Relaxed structures: F-43m ZnS(110) on P63mc AlN(11-20)

4 cells of ZnS(110) on 3 of AlN(11-20), with [001] along [1-100]; the film is strained by +0.0% and −1.8% in the plane and +0.6% along its normal. The learned potential PET-MAD placed the film on the substrate, for up to three pairs of terminations. DFT then relaxed up to 6 Å on each side of the interface, with the rest of the substrate held and the rest of the film rigid, and the same atoms of each slab alone.

The strained slab of F-43m ZnS(110) alone (40 S and 40 Zn atoms), relaxed in r2SCAN+rVV10:
80
Lattice="0 5.3721 0 -14.9154 0 0 0 0 30.72" pbc="T T F"
S -13.993 0.12 6.635
S -10.264 0.121 6.636
S -6.535 0.121 6.635
S -2.806 0.121 6.636
Zn -12.128 4.413 7.218
Zn -8.401 4.413 7.218
Zn -4.671 4.413 7.218
Zn -0.943 4.413 7.218
Zn -13.989 1.336 8.592
Zn -10.26 1.336 8.593
Zn -6.531 1.336 8.592
Zn -2.803 1.336 8.593
S -12.125 2.708 8.708
S -8.396 2.708 8.708
S -4.667 2.709 8.708
S -0.938 2.708 8.708
S -13.989 0.044 10.566
S -10.26 0.044 10.567
S -6.532 0.044 10.566
S -2.803 0.043 10.567
Zn -12.125 4.043 10.617
Zn -8.396 4.043 10.617
Zn -4.667 4.043 10.617
Zn -0.938 4.042 10.617
Zn -13.99 1.341 12.496
Zn -10.261 1.341 12.496
Zn -6.532 1.341 12.496
Zn -2.803 1.341 12.496
S -12.125 2.707 12.496
S -8.396 2.707 12.496
S -4.668 2.707 12.496
S -0.939 2.707 12.496
S -13.99 0.021 14.406
S -10.261 0.021 14.406
S -6.532 0.021 14.406
S -2.803 0.021 14.406
Zn -12.125 4.027 14.406
Zn -8.396 4.027 14.406
Zn -4.668 4.027 14.406
Zn -0.939 4.027 14.406
Zn -13.99 1.341 16.316
Zn -10.261 1.341 16.316
Zn -6.532 1.341 16.316
Zn -2.803 1.341 16.316
S -12.125 2.707 16.316
S -8.396 2.707 16.316
S -4.668 2.707 16.316
S -0.939 2.707 16.316
S -13.99 0.021 18.226
S -10.261 0.021 18.226
S -6.532 0.021 18.226
S -2.803 0.021 18.226
Zn -12.125 4.027 18.226
Zn -8.396 4.027 18.226
Zn -4.668 4.027 18.226
Zn -0.939 4.027 18.226
Zn -13.989 1.353 20.104
Zn -10.26 1.353 20.104
Zn -6.531 1.353 20.104
Zn -2.803 1.353 20.104
S -12.124 2.728 20.157
S -8.396 2.728 20.157
S -4.667 2.728 20.157
S -0.938 2.728 20.157
S -13.989 0.02 22.015
S -10.261 0.02 22.015
S -6.532 0.02 22.015
S -2.803 0.02 22.015
Zn -12.125 4.019 22.129
Zn -8.396 4.019 22.129
Zn -4.667 4.019 22.129
Zn -0.938 4.019 22.129
Zn -13.993 1.723 23.503
Zn -10.265 1.723 23.503
Zn -6.536 1.723 23.503
Zn -2.807 1.723 23.503
S -12.128 2.805 24.085
S -8.399 2.805 24.085
S -4.67 2.805 24.085
S -0.942 2.805 24.085
